Relaxed point defects in Zr8C4O (P-4m2)

Each is one defect in a periodic cell, named by the atoms that it adds and removes. Nearby atoms may have rearranged, and its site needn't be the most stable one. Unless it was free, the lattice is the bulk crystal's, which may come from another functional.

One interstitial C atom (C21O5Zr40), relaxed in r2SCAN with the lattice free:
66
Lattice="0 0 9.5619 9.2761 -4.6473 0 4.6389 9.2962 0" pbc="T T T"
O 6.97 -2.328 0.014
C 4.638 -0.009 0.011
C 9.269 -0.007 0.011
O 2.324 2.315 0.03
O 6.96 2.316 0.024
O 11.596 2.316 0.03
C 4.65 4.638 0.011
C 9.281 4.64 0.011
O 6.95 6.959 0.014
C 4.641 9.287 0.012
Zr 9.271 -2.349 0.135
Zr 4.651 2.301 0.138
Zr 9.268 2.331 0.138
Zr 4.648 6.981 0.135
Zr 9.279 6.964 0.131
C 9.275 -2.347 2.347
Zr 4.639 -0.023 2.32
Zr 9.346 -0.009 2.316
C 4.649 2.296 2.349
C 9.27 2.335 2.349
Zr 4.573 4.641 2.316
Zr 9.28 4.654 2.32
C 4.645 6.978 2.347
C 9.279 6.964 2.341
Zr 4.641 9.287 2.324
C 2.322 4.639 2.358
Zr 6.957 -2.341 2.497
Zr 6.96 2.316 2.498
Zr 11.596 2.263 2.478
Zr 2.323 2.369 2.478
Zr 6.963 6.973 2.497
Zr 9.267 -2.362 4.671
Zr 4.656 2.281 4.67
Zr 9.264 2.35 4.67
Zr 4.653 6.993 4.671
Zr 9.279 6.964 4.665
C 6.961 -2.322 4.783
C 2.321 2.298 4.777
C 6.96 2.316 4.775
C 11.598 2.333 4.777
Zr 2.322 4.639 4.833
C 6.958 6.953 4.783
Zr 2.327 -0.024 4.907
Zr 6.986 -0.01 4.915
Zr 6.933 4.642 4.915
Zr 11.592 4.655 4.907
Zr 6.971 -2.335 7.076
Zr 2.323 2.323 7.065
Zr 6.96 2.316 7.073
Zr 11.597 2.308 7.065
Zr 6.948 6.966 7.076
C 2.326 -0.005 7.23
Zr 4.643 -0.01 7.249
C 6.969 -0.009 7.237
C 2.322 4.639 7.223
C 6.951 4.64 7.237
Zr 9.276 4.641 7.249
C 11.594 4.636 7.23
Zr 4.641 9.287 7.246
Zr 9.296 -0.006 7.258
Zr 4.624 4.637 7.258
Zr 2.322 -0.006 9.428
Zr 6.955 -0.016 9.432
Zr 6.964 4.648 9.432
Zr 11.597 4.637 9.428
Zr 2.322 4.639 9.537
